Relaxed structures from a DFT study of an O vacancy holding one H in amorphous Ga-Zn oxide (Ga:Zn = 1:2)

They can include metastable forms and reference structures, such as a clean host or a free molecule. Learned potentials proposed many of the starting structures, and made any amorphous part.

A periodic cell (Ga24HO83Zn48, charge +1), relaxed in HSE06:
156
Lattice="12.67 0 0 0 12.67 0 0 0 12.67" pbc="T T T"
Ga 0.516 9.064 0.126
O 8.586 10.105 0.211
Zn 3.427 10.554 0.155
O 7.181 12.266 0.534
O 6.567 7.818 0.626
O 11.831 10.288 0.589
Zn 5.755 0.838 0.7
O 4.192 12.255 0.733
Zn 7.122 6.002 0.928
Zn 8.915 3.79 1.044
Zn 10.206 9.299 0.981
Ga 10.087 0.681 1.214
O 11.957 0.882 1.171
Zn 1.025 6.007 1.206
Ga 10.265 6.313 1.264
Zn 7.126 10.592 1.387
Zn 4.318 5.558 1.515
O 1.22 7.965 1.497
O 8.984 2.043 1.754
O 8.765 5.542 2.045
O 2.883 10.243 2.013
Zn 12.08 11.691 1.955
O 2.597 5.286 2.142
O 11.892 5.781 2.099
O 6.005 1.374 2.501
O 5.874 6.006 2.522
O 10.408 8.039 2.501
O 10.124 12.002 2.511
Zn 4.359 11.383 2.551
O 5.95 10.131 2.728
Ga 2.316 8.761 2.825
Zn 5.786 8.013 2.875
Ga 7.641 1.874 3.062
Zn 12.198 7.521 3.28
Zn 7.423 5.255 3.496
O 0.413 11.399 3.481
Zn 12.015 4.469 3.566
O 3.875 8.085 3.608
Ga 2.697 4.616 3.808
Zn 4.763 1.687 3.888
O 7.288 3.404 3.95
Zn 9.329 8.447 4.02
Zn 1.845 12.499 3.97
O 3.739 12.553 3.96
O 0.954 8.639 4.088
O 3.572 3.092 4.188
O 7.362 8.193 4.233
Ga 9.609 12.134 4.259
O 8.297 0.766 4.381
O 1.011 4.028 4.445
O 10.576 3.707 4.519
Zn 6.833 10.13 4.466
Ga 0.128 10.162 4.792
O 8.79 10.555 4.807
O 11.967 6.334 4.923
O 2.832 5.842 5.195
O 11.179 9.369 5.193
Zn 10.268 2.072 5.309
O 8.193 5.614 5.299
Ga 3.746 7.452 5.331
O 1.217 0.953 5.383
Zn 2.125 2.577 5.433
O 10.688 0.232 5.539
Zn 10.171 5.31 5.494
O 5.527 1.254 5.814
Zn 7.577 3.791 5.81
Zn 0.941 5.533 5.762
O 5.5 6.977 5.84
Zn 4.411 12.183 5.763
Ga 7.377 7.202 5.91
O 5.764 10.814 5.855
Zn 7.461 0.984 6.143
O 9.268 7.931 6.099
O 0.996 10.883 6.236
Zn 11.696 7.704 6.26
Ga 9.55 9.792 6.347
O 8.811 2.521 6.704
O 2.85 8.156 6.757
Ga 1.436 12.613 6.883
O 6.025 3.831 6.982
Zn 5.136 5.505 6.953
O 3.078 2.74 7.14
Ga 4.836 2.312 7.157
O 10.725 5.828 7.308
O 3.222 12.401 7.251
Zn 1.735 9.556 7.401
Zn 11.135 12.44 7.372
Ga 6.585 10.852 7.458
O 7.989 9.649 7.596
O 7.625 12.391 7.571
O 0.965 5.237 7.715
O 10.536 10.59 7.677
O 0.026 8.395 7.763
O 7.434 6.67 7.864
Zn 2.259 6.869 8.048
Zn 9.336 6.92 7.957
O 0.168 0.268 8.162
O 3.764 5.602 8.197
Ga 9.704 2.683 8.347
O 11.468 3.171 8.349
Zn 2.532 4.031 8.387
Ga 11.918 4.954 8.403
Ga 11.549 9.426 8.722
O 10.035 0.885 8.794
O 5.677 1.943 8.772
Zn 6.774 3.564 8.846
O 5.483 10.684 8.867
Zn 3.743 11.606 8.922
O 2.309 10.248 9.147
Ga 8.484 12.643 9.152
O 10.071 8.268 9.273
Ga 8.621 9.476 9.32
Zn 12.207 1.503 9.508
O 8.601 3.586 9.477
Ga 6.849 6.599 9.629
O 5.936 4.899 9.976
O 2.459 7.053 10.042
Ga 4.048 5.73 10.081
O 11.773 5.682 10.091
O 5.191 7.303 10.071
Zn 5.536 9.3 10.103
O 8.883 11.082 10.144
O 11.963 10.225 10.242
Ga 5.593 1.025 10.345
O 2.991 4.174 10.261
O 7.411 8.537 10.324
Zn 1.038 11.148 10.301
H 8.312 6.213 10.412
O 4.054 0.048 10.459
O 7.352 0.418 10.539
Zn 2.716 8.899 10.544
Zn 0.898 6.373 10.877
Zn 10.87 7.332 10.912
O 12.304 2.572 11.119
Zn 8.723 4.655 11.088
O 0.159 12.651 11.093
Zn 11.28 11.464 11.531
Zn 11.792 4.32 11.629
O 4.353 9.268 11.66
Zn 2.073 3.581 11.774
Zn 5.657 3.969 11.758
O 12.531 7.732 11.773
Ga 8.269 11.863 11.824
O 5.249 2.074 11.885
O 1.759 10.046 11.887
Zn 3.378 0.793 12.102
Zn 5.042 7.529 12.136
Zn 8.029 8.371 12.171
O 9.898 12.641 12.203
Ga 0.252 1.327 12.338
O 0.882 4.996 12.269
O 4.514 5.626 12.272
O 7.395 4.393 12.546
O 10.163 4.769 12.518
O 1.971 1.907 12.644
O 9.797 7.542 12.56
